Relaxed surfaces of Hf4B8Ta2PbIn (P3m1)

Miller indices refer to the conventional cell with roughly a = 3.1 Å, c = 24.1 Å. A slab's termination, or an adsorbate's site, needn't be the most stable one. Unless it was free, the lattice is the bulk crystal's, which may come from another functional.

A (11-24) slab (56 B, 28 Hf, 7 In, 7 Pb and 14 Ta atoms), relaxed in r2SCAN with the first 52 atoms held:
112
Lattice="5.447 0 0 0 24.9405 0 0 0 28.1627" pbc="T T F"
B 0.908 9.95 11.742
B 1.816 4.117 11.847
B 2.724 9.99 11.752
B 3.631 4.157 11.857
Hf 2.724 23.659 12.065
Hf 4.539 11.658 12.187
Pb 3.631 17.894 12.187
Ta 0 5.67 12.252
B 4.539 0.349 12.49
B 0.908 0.369 12.495
B 0.908 13.34 12.626
B 2.724 13.357 12.63
Hf 2.724 2.054 12.934
Ta 1.816 8.038 12.869
In 3.631 20.863 12.961
Hf 4.539 14.987 13.055
B 0 9.594 13.274
B 3.631 9.553 13.264
B 4.539 3.72 13.368
B 0.908 3.76 13.379
Hf 0 23.262 13.586
Hf 1.816 11.261 13.709
Pb 0.908 17.498 13.709
Ta 2.724 5.274 13.773
B 1.816 24.893 14.011
B 3.631 24.913 14.017
B 3.631 12.944 14.147
B 0 12.961 14.152
Ta 4.539 7.642 14.39
Hf 0 1.658 14.456
In 0.908 20.466 14.483
Hf 1.816 14.59 14.576
B 0.908 9.157 14.785
B 2.724 9.197 14.796
B 1.816 3.324 14.89
B 3.631 3.363 14.9
Hf 2.724 22.866 15.108
Hf 4.539 10.865 15.23
Pb 3.631 17.101 15.231
Ta 0 4.877 15.295
B 0.908 24.516 15.538
B 4.539 24.496 15.533
B 0.908 12.547 15.669
B 2.724 12.564 15.673
Ta 1.816 7.245 15.912
Hf 2.724 1.261 15.977
In 3.631 20.069 16.004
Hf 4.539 14.194 16.098
B 0 8.8 16.317
B 3.631 8.76 16.307
B 4.539 2.927 16.412
B 0.908 2.967 16.422
Hf 0.03 0.304 7.476
B 1.834 1.637 7.971
B 3.622 1.638 7.971
In 0.869 22.323 8.194
Hf 0.006 3.356 8.372
B 1.817 5 8.905
B 3.641 5.021 8.895
Hf 2.728 24.608 8.978
Ta 0.006 6.383 9.376
B 4.549 1.244 9.461
B 0.907 1.256 9.47
In 3.624 21.778 9.61
Hf 2.729 2.916 9.836
Ta 1.82 8.873 9.979
B 3.638 10.298 10.259
B 5.441 10.312 10.274
B 0.912 4.529 10.381
B 4.541 4.509 10.358
Pb 0.898 18.2 10.47
Hf 5.433 24.138 10.509
Hf 1.811 12.047 10.649
Ta 2.716 6.09 10.708
B 1.818 0.777 10.969
B 3.634 0.798 10.975
B 3.657 13.713 11.161
B 5.418 13.739 11.16
In 0.921 21.17 11.192
Ta 4.546 8.454 11.311
Hf 1.818 15.201 11.346
Hf 0.003 2.462 11.434
Hf 1.817 10.458 16.734
Ta 2.718 4.461 16.85
Hf 5.438 22.645 16.819
B 1.841 24.12 16.996
B 3.601 24.139 16.993
B 0.002 12.142 17.207
B 3.632 12.12 17.201
Pb 0.925 16.667 17.173
Ta 4.547 6.824 17.449
Hf 0.002 0.874 17.514
In 0.94 19.746 17.649
Hf 1.824 13.714 17.688
B 0.905 8.382 17.78
B 2.724 8.399 17.801
B 1.822 2.607 17.889
B 3.626 2.616 17.903
Ta 5.442 4.048 18.185
Hf 4.538 9.991 18.322
B 0.918 11.644 18.709
B 2.72 11.657 18.714
Ta 1.813 6.527 18.785
Pb 3.682 16.154 18.891
Hf 4.547 13.215 19.212
B 0.002 7.903 19.258
B 3.625 7.882 19.264
Hf 1.811 9.534 19.79
B 3.657 11.23 20.195
B 5.436 11.233 20.204
Pb 1.039 15.438 20.44
Hf 1.804 12.527 20.739
